Relaxed structures: Fm-3m VN(100) on Pm-3m LaMg(100)

2 cells of VN(100) on 1 of LaMg(100), with [010] along [010]; the film is strained by −3.3% and −3.3% in the plane and +2.2% along its normal. The learned potential PET-MAD placed the film on the substrate, for up to three pairs of terminations. DFT then relaxed up to 6 Å on each side of the interface, with the rest of the substrate held and the rest of the film rigid, and the same atoms of each slab alone.

The interface (3 La, 3 Mg, 12 N and 12 V atoms), relaxed in r2SCAN+rVV10:
30
Lattice="3.9634 0 0 0 3.9634 0 0 0 38.4" pbc="T T F"
Mg 1.984 1.974 7.646
La 0 3.959 9.621
Mg 1.984 1.979 11.605
La 0.002 3.962 13.609
Mg 1.983 1.978 15.555
La 0.001 0.004 17.634
N 0.024 0.182 20.014
N 2.01 2.189 20.062
V 2.004 0.219 20.451
V 0.029 2.149 20.451
V 0.028 0.195 22.233
V 2.006 2.173 22.262
N 2.009 0.187 22.391
N 0.024 2.181 22.392
N 0.029 0.189 24.399
N 2.008 2.179 24.409
V 2.011 0.199 24.647
V 0.025 2.17 24.647
V 0.026 0.196 26.582
N 2.008 0.196 26.582
N 0.026 2.177 26.582
V 2.008 2.177 26.582
N 0.028 0.19 28.638
N 2.01 2.172 28.638
V 2.009 0.19 28.815
V 0.027 2.171 28.815
V 0.024 0.198 30.616
V 2.006 2.179 30.616
N 2.009 0.198 30.898
N 0.027 2.18 30.898

The strained slab of Fm-3m VN(100) alone (12 N and 12 V atoms), relaxed in r2SCAN+rVV10:
24
Lattice="3.9634 0 0 0 3.9634 0 0 0 24" pbc="T T F"
N 0.122 0.241 6.609
N 2.128 2.225 6.609
V 2.1 0.242 6.918
V 0.15 2.221 6.916
V 0.216 0.253 8.724
V 2.038 2.223 8.725
N 2.179 0.242 8.867
N 0.075 2.232 8.866
N 0.174 0.24 10.886
N 2.079 2.219 10.886
V 2.177 0.235 11.09
V 0.075 2.222 11.091
V 0.137 0.237 13.034
N 2.118 0.237 13.034
N 0.137 2.218 13.034
V 2.118 2.218 13.034
N 0.138 0.231 15.09
N 2.12 2.213 15.09
V 2.119 0.231 15.267
V 0.137 2.213 15.267
V 0.134 0.239 17.068
V 2.116 2.22 17.068
N 2.119 0.239 17.35
N 0.137 2.221 17.35

The interface (3 La, 3 Mg, 12 N and 12 V atoms), relaxed in r2SCAN+rVV10:
30
Lattice="3.9634 0 0 0 3.9634 0 0 0 35.84" pbc="T T F"
La 3.96 3.962 7.07
Mg 1.98 1.981 8.915
La 3.959 0.001 10.883
Mg 1.976 1.985 12.958
La 3.958 0.006 15.007
Mg 1.974 1.987 16.285
N 3.96 0.009 18.143
N 1.975 1.99 18.29
V 1.979 0.006 18.482
V 3.955 1.991 18.482
V 3.953 0.002 20.316
V 1.98 2.001 20.325
N 1.972 0.015 20.468
N 3.961 1.986 20.467
N 3.958 0.006 22.478
N 1.982 1.995 22.498
V 1.98 0.017 22.709
V 0.008 1.984 22.709
N 1.96 0.011 24.653
V 3.941 0.011 24.653
V 1.96 1.993 24.653
N 3.941 1.993 24.653
N 3.943 0.006 26.708
N 1.962 1.988 26.708
V 1.961 0.006 26.885
V 3.942 1.987 26.885
V 3.939 0.014 28.687
V 1.958 1.995 28.687
N 1.96 0.015 28.969
N 3.942 1.996 28.969
